Relaxed structures: amorphous Si58N42 at 2.828 g/cm³

A learned potential made each cell by melting and quenching, and DFT then relaxed it at 0 K.

A cell of the glass, at a fixed density (42 N and 58 Si atoms), relaxed in r2SCAN+rVV10:
100
Lattice="10.9193 0 0 0 10.9193 0 0 0 10.9193" pbc="T T T"
N 6.657 2.124 0.022
Si 8.102 1.163 0.055
Si 5.373 1.021 0.389
Si 1.438 5.041 0.404
Si 2.736 8.948 0.425
Si 6.574 3.804 0.484
Si 4.976 6.507 0.493
Si 6.729 9.101 0.496
Si 9.232 5.133 0.681
Si 2.972 2.499 0.788
Si 0.531 9.142 1.094
Si 0.24 0.543 1.873
N 3.349 9.78 1.859
N 4.933 1.112 2.037
N 3.749 3.571 1.962
N 1.88 5.476 2.043
Si 8.827 0.375 2.219
Si 3.144 0.587 2.184
N 4.847 6.213 2.159
N 6.545 3.466 2.289
Si 10.312 7.663 2.519
Si 3.504 5.164 2.587
Si 8.544 6.049 2.599
Si 5.026 2.682 2.715
Si 6.567 8.718 2.923
Si 7.923 2.575 3.038
Si 0.521 5.76 3.148
Si 6.322 6.436 3.149
Si 9.861 3.856 3.16
Si 4.11 9.085 3.289
Si 8.985 9.232 3.598
Si 0.242 1.894 3.876
N 3.661 5.341 4.297
Si 3.545 0.977 4.445
N 4.45 2.507 4.367
N 4.547 10.452 4.412
N 2.965 8.379 4.519
Si 6.274 10.287 4.563
Si 7.56 1.277 4.975
Si 10.644 4.775 5.172
Si 3.38 6.825 5.218
Si 4.236 3.977 5.255
Si 6.307 6.101 5.502
Si 1.317 3.07 5.731
Si 9.836 1.002 5.785
N 2.71 0.429 5.867
N 5.831 4.425 5.924
Si 9.738 9.342 5.861
Si 3.05 9.603 5.917
N 4.963 7.11 5.987
N 7.781 6.879 6.133
N 2.893 3.789 6.313
N 6.476 1.655 6.353
N 2.191 6.459 6.438
N 6.376 9.632 6.364
N 10.475 7.767 6.516
Si 9.42 6.34 6.563
Si 4.906 8.627 6.809
Si 7.821 8.567 6.814
Si 1.722 1.161 7.143
Si 6.431 3.224 7.072
N 1.854 9.148 7.148
Si 1.155 7.622 7.201
Si 6.278 0.315 7.427
Si 2.47 5.047 7.414
N 8.013 3.478 7.81
Si 9.309 2.158 7.916
N 4.758 0.379 8.261
N 5.214 3.214 8.341
N 1.062 4.516 8.314
N 9.406 5.79 8.287
N 2.486 2.109 8.443
N 7.802 8.191 8.519
N 5.098 8.48 8.52
N 6.47 5.741 8.569
Si 1.582 10.139 8.566
N 3.565 5.517 8.695
Si 8.089 0.387 8.783
Si 4.13 1.928 8.842
Si 8.011 4.892 8.827
N 1.119 7.064 8.882
Si 5.068 4.785 9.064
Si 0.012 5.709 9.064
Si 6.386 7.415 9.088
N 10.605 2.34 9.158
Si 1.265 3.047 9.196
Si 4.555 9.928 9.36
Si 8.471 9.289 9.704
Si 2.53 6.419 9.819
N 2.876 9.859 9.801
Si 10.64 9.908 10.018
N 4.07 1.832 10.542
Si 10.352 1.334 10.636
N 8.029 4.482 10.575
N 5.254 4.836 10.793
N 10.707 5.337 10.763
N 6.254 7.496 10.816
N 5.554 10.286 10.758
N 1.75 3.373 10.866
N 3.501 7.386 10.896

A cell of the glass, at a fixed density (42 N and 58 Si atoms), relaxed in r2SCAN+rVV10:
100
Lattice="10.9193 0 0 0 10.9193 0 0 0 10.9193" pbc="T T T"
N 6.233 2.693 0.38
Si 7.019 4.191 0.643
Si 6.824 1.151 0.692
Si 4.567 2.856 0.665
N 5.763 5.373 0.695
N 1.48 10.743 0.673
N 3.751 1.375 0.795
Si 2.042 1.432 0.916
Si 3.166 6.983 0.913
N 10.065 3.456 0.981
Si 8.537 8.839 1.124
Si 0.269 6.469 1.159
N 1.591 7.754 1.169
Si 9.479 0.105 1.32
Si 4.752 8.512 1.285
N 8.355 1.418 1.408
Si 0.792 3.526 1.358
Si 1.959 9.431 1.726
N 3.645 9.736 1.685
N 5.974 0.221 1.888
N 1.056 5.1 2.001
Si 4.284 0.335 2.058
Si 8.955 2.884 2.138
N 7.772 4.121 2.191
N 1.212 2.141 2.276
N 4.54 3.5 2.268
Si 5.031 5.173 2.279
N 3.536 5.948 2.251
Si 6.879 9.788 2.511
Si 9.39 7.192 2.56
N 5.769 8.481 2.716
N 10.312 0.068 2.829
Si 2.229 5.423 3.251
Si 0.137 1.492 3.429
Si 7.812 5.399 3.374
N 3.532 1.034 3.479
N 6.106 5.828 3.483
N 1.696 9.618 3.468
N 9.813 2.704 3.641
Si 3.87 2.791 3.666
N 10.165 8.251 3.761
N 7.865 10.264 3.789
Si 9.552 9.874 3.909
Si 5.672 7.464 4.133
N 2.69 4.032 4.217
N 1.907 6.861 4.176
Si 0.903 8.252 4.295
Si 2.388 0.055 4.418
N 1.021 1.123 4.841
N 8.263 4.703 4.917
Si 3.41 7.509 5.033
Si 9.273 3.284 5.198
Si 7.951 0.265 5.305
Si 5.299 3.035 5.461
N 9.532 10.488 5.496
N 8.222 1.96 5.76
Si 3.2 3.91 5.923
Si 6.896 4.671 6.035
Si 3.459 9.697 6.098
N 10.722 3.532 6.241
Si 5.945 10.394 6.205
Si 0.807 2.077 6.264
Si 1.193 8.853 6.523
N 2.39 2.532 6.681
Si 3.51 6.073 6.792
Si 10.501 10.42 6.883
Si 5.291 1.505 7.167
Si 7.471 2.201 7.337
Si 5.735 6.412 7.282
N 0.033 1.082 7.462
N 7.644 3.916 7.47
Si 6.558 8.697 7.728
Si 0.091 4.31 7.879
Si 3.151 1.65 8.031
Si 8.917 9.555 8.369
Si 8.345 7.112 8.484
Si 3.245 10.183 8.469
N 1.731 4.544 8.626
Si 1.259 8.176 8.696
Si 7.445 5.007 8.764
N 5.8 5.526 8.845
Si 2.395 6.189 8.806
Si 10.523 6.442 8.849
Si 8.091 0.696 8.979
Si 10.342 1.535 9.034
N 10.299 3.258 9.08
Si 5.547 10.012 9.518
Si 2.524 3.301 9.559
N 6.755 0.328 10.069
Si 10.309 8.77 10.065
Si 4.765 5.307 10.175
N 3.381 6.325 10.242
N 4.008 3.781 10.272
N 8.088 4.474 10.264
Si 7.244 8.248 10.269
Si 9.783 4.224 10.433
N 10.661 5.743 10.519
Si 0.077 10.896 10.572
N 5.652 8.775 10.748
N 1.603 2.813 10.903

A cell of the glass, at a fixed density (42 N and 58 Si atoms), relaxed in r2SCAN+rVV10:
100
Lattice="10.9193 0 0 0 10.9193 0 0 0 10.9193" pbc="T T T"
N 10.911 1.352 0.061
Si 1.74 0.889 0.17
Si 9.331 0.68 0.562
Si 3.109 9.165 0.56
N 1.684 10.166 0.651
N 0.944 5.399 0.898
Si 7.055 5.735 0.867
Si 0.31 9.191 0.882
N 2.634 7.606 1.023
N 8.249 4.387 1.125
N 9.792 10.032 1.09
Si 4.256 4.93 1.234
Si 4.5 0.608 1.256
N 3.017 1.596 1.278
Si 8.476 8.933 1.319
N 7.125 10.006 1.366
N 4.178 9.895 1.692
N 8.393 1.506 1.866
N 0.358 8.125 2.267
Si 8.253 3.164 2.45
Si 7.205 0.36 2.477
N 4.502 3.726 2.527
N 5.586 1.038 2.573
Si 0.918 5.154 2.609
Si 1.974 7.674 2.61
Si 3.038 2.69 2.682
N 8.563 8.066 2.806
N 1.435 3.459 2.851
Si 5.317 6.469 2.902
N 5.694 8.143 3.231
Si 4.387 9.264 3.29
N 10.329 5.812 3.378
N 2.062 6.169 3.4
Si 10.089 7.52 3.363
Si 6.083 3.834 3.482
N 9.57 3.318 3.619
N 2.728 8.838 3.58
N 6.532 5.52 3.707
Si 7.286 8.616 3.846
N 7.602 10.366 3.897
Si 0.283 2.884 4.01
N 3.311 1.737 4.148
Si 4.885 0.95 4.198
Si 3.409 6.086 4.499
Si 9.829 4.747 4.635
N 0.623 1.392 4.731
N 4.763 10.225 4.686
Si 1.937 9.226 5.076
Si 8.113 0.495 5.192
N 5.847 3.475 5.173
N 0.378 4.087 5.337
Si 7.088 5.981 5.263
N 7.522 7.676 5.269
Si 2.201 1.341 5.46
Si 10.782 8.34 5.509
N 3.257 4.694 5.588
Si 6.323 1.879 5.653
N 8.529 5.089 5.7
Si 10.269 0.975 5.864
N 2.437 10.649 5.939
Si 4.839 4.364 6.301
Si 3.36 7.71 6.313
Si 4.025 10.002 6.276
Si 1.786 4.091 6.393
N 5.809 5.808 6.45
N 2.174 2.405 6.881
Si 7.342 8.218 6.924
Si 10.311 10.008 7.111
Si 1.237 7.374 7.163
Si 8.036 10.312 7.19
Si 8.616 4.359 7.308
Si 5.323 7.234 7.38
Si 9.621 2.299 7.704
N 4.674 10.772 7.717
Si 5.664 1.39 7.802
Si 1.225 5.385 8.273
Si 4.68 3.442 8.479
Si 8.924 7.444 8.487
Si 2.58 2.38 8.645
Si 7.818 1.113 8.665
Si 0.044 8.495 8.764
Si 9.892 5.423 8.858
Si 7.004 3.986 8.971
Si 4 10.705 9.326
N 2.597 0.832 9.493
Si 5.018 7.849 9.614
N 2.198 5.825 9.68
N 1.47 3.215 9.787
Si 10.708 2.666 9.854
N 3.712 9.056 9.856
Si 5.284 5.43 10.087
N 6.46 8.725 10.052
N 8.071 0.427 10.237
N 0.392 8.092 10.433
Si 8.89 4.009 10.453
Si 7.826 7.633 10.476
N 5.181 0.366 10.554
Si 6.668 10.341 10.674
Si 2.153 4.47 10.865
Si 1.457 6.813 10.894

A cell of the glass, at a fixed density (42 N and 58 Si atoms), relaxed in r2SCAN+rVV10:
100
Lattice="10.9193 0 0 0 10.9193 0 0 0 10.9193" pbc="T T T"
N 9.816 9.257 0.317
Si 1.428 3.621 0.54
N 10.118 1.097 0.568
N 7.571 0.194 0.669
N 8.069 2.998 0.718
Si 9.042 7.753 0.713
Si 6.261 10.038 0.678
N 4.074 1.023 0.818
Si 3.841 6.738 0.824
N 5.612 7.053 0.822
Si 6.831 4.227 0.908
N 10.214 6.482 0.863
Si 9.236 10.627 1.196
N 10.803 3.786 1.255
Si 9.612 2.559 1.405
Si 3.412 10.374 1.408
N 5.423 3.566 1.612
Si 4.076 2.473 1.766
N 2.548 3.297 1.809
N 5.078 9.67 1.818
Si 10.813 5.375 2.047
N 7.971 8.205 2.02
N 7.365 5.476 2.073
Si 6.645 7.066 2.195
Si 2.18 6.252 2.731
N 9.566 1.805 2.976
Si 1.685 10.213 3.073
Si 8.746 9.382 3.247
Si 5.686 3.497 3.34
N 4.562 2.196 3.452
Si 1.826 3.204 3.451
Si 8.152 4.905 3.528
N 9.846 5.074 3.453
Si 5.391 9.309 3.491
Si 0.347 1.332 3.591
N 7.376 3.338 3.613
N 5.799 7.549 3.643
Si 8.171 1.865 4.028
N 5.059 4.854 4.195
Si 3.294 4.816 4.277
Si 1.356 7.808 4.33
Si 7.08 10.666 4.341
Si 3.602 10.277 4.53
Si 0.131 4.387 4.588
Si 5.925 6.226 4.813
N 7.624 5.819 4.888
Si 10.043 8.219 4.915
Si 4.159 1.57 5.032
Si 10.645 2.345 5.586
N 2.969 5.172 5.928
Si 2.798 8.675 5.924
Si 1.33 5.92 5.963
Si 8.82 6.471 6.005
Si 2.045 1.908 6.156
Si 8.197 2.253 6.394
N 5.391 6.482 6.414
Si 5.773 2.39 6.549
Si 1.488 10.492 6.612
Si 6.346 10.745 6.663
Si 10.286 9.538 6.921
Si 4.238 5.306 7.094
Si 8.517 0.019 7.164
N 5.676 9.249 7.329
Si 10.539 5.337 7.422
N 7.949 7.188 7.382
Si 6.259 7.572 7.413
N 5.22 3.808 7.589
N 1.925 2.789 7.707
Si 0.194 3.071 7.715
Si 2.421 7.551 7.934
N 3.372 6.06 8.414
N 9.994 8.798 8.533
Si 8.758 1.656 8.645
Si 2.373 10.54 8.692
Si 8.989 7.391 8.766
N 10.387 2.097 8.931
Si 5.021 9.05 8.919
N 3.497 0.937 8.998
N 10.212 6.148 8.969
N 5.676 7.468 9.032
N 3.255 8.988 9.084
Si 2.724 2.499 9.171
Si 5.451 3.669 9.334
N 3.781 3.713 9.837
N 0.975 10.622 9.786
N 5.952 2.09 9.927
Si 0.013 9.206 9.929
Si 3.179 5.344 9.975
N 5.491 10.216 10.087
Si 4.745 0.878 10.156
Si 0.293 1.244 10.169
N 6.41 4.863 10.211
Si 6.453 6.625 10.272
N 8.052 7.347 10.256
N 1.578 2.304 10.42
Si 0.344 6.355 10.353
N 1.138 7.94 10.366
N 1.531 5.11 10.508
Si 7.538 1.711 10.577
Si 2.72 8.566 10.828

A cell of the glass, at a fixed density (42 N and 58 Si atoms), relaxed in r2SCAN+rVV10:
100
Lattice="10.9193 0 0 0 10.9193 0 0 0 10.9193" pbc="T T T"
Si 2.304 8.305 0.145
Si 5.119 7.659 0.182
N 0.575 8.02 0.231
N 9.1 7.575 0.338
Si 6.05 1.955 0.464
Si 2.051 10.518 0.739
N 9.438 4.686 0.813
Si 7.516 8.004 0.797
Si 10.776 0.517 0.915
N 7.321 0.678 0.876
N 6.359 6.763 0.928
Si 7.885 3.981 1.083
N 3.735 7.91 1.241
Si 1.288 2.524 1.434
Si 10.505 7.181 1.361
Si 4.04 4.388 1.482
N 0.715 5.871 1.648
Si 10.861 4.343 1.749
Si 6.153 5.268 1.688
Si 4.075 0.023 1.97
Si 6.485 10.299 2.01
N 9.733 0.506 2.347
N 7.502 8.893 2.254
Si 8.165 1.204 2.381
Si 4.661 2.286 2.404
N 8.191 2.892 2.434
N 3.339 5.353 2.783
Si 1.772 6.015 3.002
N 10.08 7.781 2.97
Si 3.557 8.287 3.091
N 7.072 0.376 3.44
Si 2.435 2.361 3.443
N 10.448 4.135 3.391
N 6.024 5.225 3.405
N 1.945 7.686 3.405
N 3.545 9.995 3.381
Si 8.498 8.286 3.548
Si 8.884 3.73 3.801
N 0.725 10.102 3.917
Si 10.086 10.819 3.903
Si 2.246 0.075 4.004
Si 4.494 5.666 4.008
Si 0.484 8.385 4.016
N 4.623 7.428 4.214
Si 7.427 5.451 4.372
Si 0.713 4.648 4.511
N 8.911 9.634 4.492
N 7.532 7.207 4.553
N 1.839 3.343 4.822
Si 7.491 10.518 4.965
N 9.08 2.903 5.304
Si 5.987 7.797 5.303
N 4.283 4.727 5.444
Si 9.62 1.3 5.638
N 6.184 9.526 5.599
N 7.088 4.644 5.872
Si 2.929 3.834 6.081
N 8.168 0.543 6.235
Si 2.521 0.756 6.183
Si 10.676 7.922 6.267
Si 0.053 5.632 6.503
Si 8.39 3.79 6.588
Si 5.57 4.988 6.555
N 3.47 10.306 6.639
N 3.314 2.269 6.719
Si 5.179 10.398 6.742
N 5.678 6.761 6.754
Si 0.366 0.589 7.041
N 5.734 1.099 7.004
N 9.556 4.894 7.193
Si 7.353 1.157 7.591
Si 4.69 2.279 7.743
Si 2.088 5.461 7.669
N 7.811 2.808 7.915
N 5.343 3.91 7.929
Si 0.47 9.325 8.005
Si 9.103 7.999 8.113
Si 3.373 9.558 8.236
N 5.133 9.65 8.301
Si 6.255 6.919 8.387
N 7.405 8.246 8.45
Si 9 5.729 8.622
Si 0.89 1.843 8.823
N 7.264 5.521 8.819
N 7.435 0.118 9.019
Si 6.807 3.851 8.959
Si 3.153 7.336 8.951
Si 6.551 9.552 9.19
Si 1.316 4.096 9.302
N 4.847 7.045 9.484
Si 2.486 0.318 9.586
Si 4.264 1.737 9.932
Si 9.974 2.072 10.145
Si 10.046 4.367 10.107
Si 8.462 0.448 10.347
Si 10.145 8.692 10.287
N 7.018 3.229 10.606
Si 2.836 3.35 10.831
N 6.334 9.023 10.835
N 9.715 10.276 10.769

A cell of the glass, at a fixed density (42 N and 58 Si atoms), relaxed in r2SCAN+rVV10:
100
Lattice="10.9193 0 0 0 10.9193 0 0 0 10.9193" pbc="T T T"
N 7.988 10.785 0.002
Si 0.324 3.518 0.063
N 8.118 5.509 0.207
N 2.013 3.368 0.541
Si 6.464 5.985 0.479
Si 7.749 3.884 0.638
Si 2.736 6.658 0.68
Si 5.073 2.956 0.918
N 6.1 4.334 0.917
Si 3.627 9.692 0.918
N 3.798 7.956 1.048
N 6.018 1.509 1.154
N 10.134 7.175 1.289
N 10.243 10.008 1.306
Si 8.895 0.171 1.424
Si 9.734 2.309 1.563
N 5.24 9.803 1.67
N 6.554 7.12 1.769
Si 3.027 2.934 1.968
N 8.407 3.304 2.12
Si 5.16 8.101 2.109
N 2.507 10.308 2.08
Si 10.216 8.608 2.27
Si 6.035 0.232 2.361
Si 10.007 5.907 2.575
Si 2.466 5.686 2.726
N 7.725 10.876 2.71
Si 2.364 0.955 2.778
Si 7.944 6.901 2.87
Si 0.445 2.159 3.064
N 8.751 8.407 3.139
Si 0.62 4.395 3.18
N 0.623 8.649 3.357
Si 2.031 9.588 3.583
Si 7.768 2.984 3.709
Si 0.826 6.959 3.838
N 4.738 7.74 3.755
N 5.314 0.628 3.939
Si 3.821 4.041 3.851
Si 8.136 9.741 3.957
Si 5.605 2.373 4.301
N 7.219 6.451 4.331
N 2.156 0.263 4.397
N 0.01 1.893 4.784
Si 6.097 7.608 4.826
Si 3.437 8.293 4.787
N 6.73 9.242 4.793
N 9.397 10.529 4.801
Si 9.206 1.365 4.881
Si 7.552 4.938 5.105
Si 5.533 10.414 5.294
Si 1.096 0.707 5.669
Si 2.469 4.525 5.671
Si 1.887 6.79 5.833
Si 0.537 3.286 5.889
N 4.265 9.364 5.967
Si 9.549 4.634 6.185
Si 10.514 9.979 6.153
N 5.544 7.051 6.322
N 8.809 1.534 6.504
N 6.112 0.369 6.647
Si 6.008 2.127 6.629
N 1.183 1.918 6.918
Si 6.343 5.687 7.031
Si 0.287 7.927 7.169
Si 4.789 8.29 7.234
Si 8.21 2.994 7.261
N 4.558 2.419 7.496
Si 3.762 3.945 7.477
Si 9.383 0.42 7.696
Si 9.483 6.239 7.797
N 7.694 6.452 7.949
N 4.978 5.094 8.022
Si 6.519 10.516 8.13
N 3.628 7.55 8.273
N 6.026 8.888 8.28
N 8.191 10.269 8.322
Si 1.58 2.183 8.56
N 2.468 3.679 8.651
Si 2.14 8.393 8.663
N 2.765 0.996 9.135
Si 4.413 1.674 9.056
Si 7.009 7.627 9.054
Si 9.347 2.269 9.179
Si 4.42 6.27 9.185
N 5.86 0.72 9.32
N 0.142 2.472 9.56
Si 10.902 5.607 9.599
Si 8.809 9.723 9.84
Si 2.368 10.384 9.855
N 5.842 6.776 10.001
N 8.349 8.068 10.051
N 4.47 2.904 10.237
Si 3.078 3.928 10.222
N 8.055 2.558 10.424
N 3.445 5.587 10.407
Si 0.962 7.551 10.445
Si 6.932 1.164 10.619
Si 0.123 9.791 10.626
Si 9.271 6.728 10.758
